Relaxed point defects in Zr3Ru3SiP2 (P-62m)

Each is one defect in a periodic cell, named by the atoms that it adds and removes. Nearby atoms may have rearranged, and its site needn't be the most stable one. Unless it was free, the lattice is the bulk crystal's, which may come from another functional.

One interstitial H atom (HP4Ru6Si2Zr6), relaxed in r2SCAN with the lattice free:
19
Lattice="-3.2044 -5.6314 0 -6.4791 0.0406 0 0 0 -7.6298" pbc="T T T"
Si -3.245 -5.559 -7.583
Zr -4.554 -3.293 -7.583
Zr -7.81 -2.389 -7.583
H -5.591 -1.496 -7.583
Zr -3.709 -0.022 -7.583
Ru -8.861 -4.25 -5.669
P -6.43 -3.787 -5.666
P -3.188 -1.916 -5.666
Ru -5.647 -1.4 -5.712
Ru -1.572 -0.041 -5.669
Zr -4.56 -3.282 -3.768
Zr -7.79 -2.388 -3.768
Si -6.457 0.004 -3.768
Zr -3.719 -0.038 -3.768
Ru -8.861 -4.25 -1.866
P -6.43 -3.787 -1.869
P -3.188 -1.916 -1.869
Ru -1.572 -0.041 -1.866
Ru -5.647 -1.4 -1.824
